Relaxed crystal structures

IrF3 (R-3c), relaxed in PBE:
{"group": "R-3c", "cell": {"a": 5.061, "c": 13.906}, "sites": [["Ir", "6b", 0, 0, 0], ["F", "18e", 0.3405, 0, 0.25]]}

AgIrF7 (Imma), relaxed in PBE:
{"group": "Imma", "cell": {"a": 6.096, "b": 7.924, "c": 16.142}, "sites": [["Ag", "4a", 0, 0, 0], ["Ir", "4e", 0.5, 0.25, 0.8927], ["F", "4e", 0, 0.25, 0.0356], ["F", "16j", 0.2789, 0.0801, 0.8923], ["F", "4e", 0.5, 0.25, 0.0087], ["F", "4e", 0.5, 0.25, 0.7769]]}

AuIrF8 (C2), relaxed in PBE:
{"group": "C2", "cell": {"a": 11.077, "b": 6.188, "c": 8.754, "beta": 142.85}, "sites": [["Ir", "2a", 0, 0, 0], ["Au", "2b", 0, 0.7375, 0.5], ["F", "4c", 0.2929, -0.0101, 0.2698], ["F", "4c", 0.9766, 0.7874, 0.8225], ["F", "4c", 0.9737, 0.2051, 0.8168], ["F", "4c", 0.3013, 0.4542, 0.2775]]}

AuIrF7 (Imma), relaxed in PBE:
{"group": "Imma", "cell": {"a": 6.092, "b": 7.261, "c": 17.795}, "sites": [["Au", "4a", 0, 0, 0], ["Ir", "4e", 0.5, 0.25, 0.8767], ["F", "4e", 0, 0.25, 0.0517], ["F", "16j", 0.2803, 0.0677, 0.8773], ["F", "4e", 0.5, 0.25, -0.017], ["F", "4e", 0.5, 0.25, 0.7713]]}

PtIrF8 (C2), relaxed in PBE:
{"group": "C2", "cell": {"a": 9.694, "b": 6.059, "c": 6.741, "beta": 135.59}, "sites": [["Ir", "2a", 0, 0, 0], ["Pt", "2b", 0, 0.7454, 0.5], ["F", "4c", 0.2927, -0.0068, 0.2701], ["F", "4c", 0.9711, 0.7481, 0.7698], ["F", "4c", 0.9729, 0.2031, 0.7663], ["F", "4c", 0.2952, 0.4585, 0.2704]]}

IrF6 (Im-3m), relaxed in PBE:
{"group": "Im-3m", "cell": {"a": 6.794}, "sites": [["Ir", "2a", 0, 0, 0], ["F", "12e", 0.2745, 0, 0]]}

IrF9 (R-3), relaxed in PBE:
{"group": "R-3", "cell": {"a": 10.091, "c": 10.091}, "sites": [["Ir", "3a", 0, 0, 0], ["F", "18f", 0.1236, 0.1675, 0.1066], ["F", "9d", "1/3", "1/6", "1/6"]]}

IrF9 (P-3m1), relaxed in PBE:
{"group": "P-3m1", "cell": {"a": 6.022, "c": 14.162}, "sites": [["Ir", "2d", "1/3", "2/3", 0.1728], ["F", "6i", 0.1874, 0.3748, 0.0967], ["F", "6i", 0.4794, 0.9588, 0.2488], ["F", "2c", 0, 0, 0.4501], ["F", "2d", "1/3", "2/3", 0.478], ["F", "2d", "1/3", "2/3", 0.5778]]}

AuIrF8 (P2/m), relaxed in PBE:
{"group": "P2/m", "cell": {"a": 5.074, "b": 5.98, "c": 5.417, "beta": 96.01}, "sites": [["Ir", "1a", 0, 0, 0], ["Au", "1e", 0.5, 0.5, 0], ["F", "4o", 0.2269, 0.2247, 0.1623], ["F", "2m", 0.7842, 0, 0.2584], ["F", "2n", 0.7322, 0.5, 0.3044]]}

IrF5 (Cmcm), relaxed in PBE:
{"group": "Cmcm", "cell": {"a": 6.013, "b": 11.063, "c": 7.445}, "sites": [["Ir", "4a", 0, 0, 0], ["F", "4c", 0, 0.0669, 0.25], ["F", "16h", 0.2261, 0.1113, 0.9452]]}
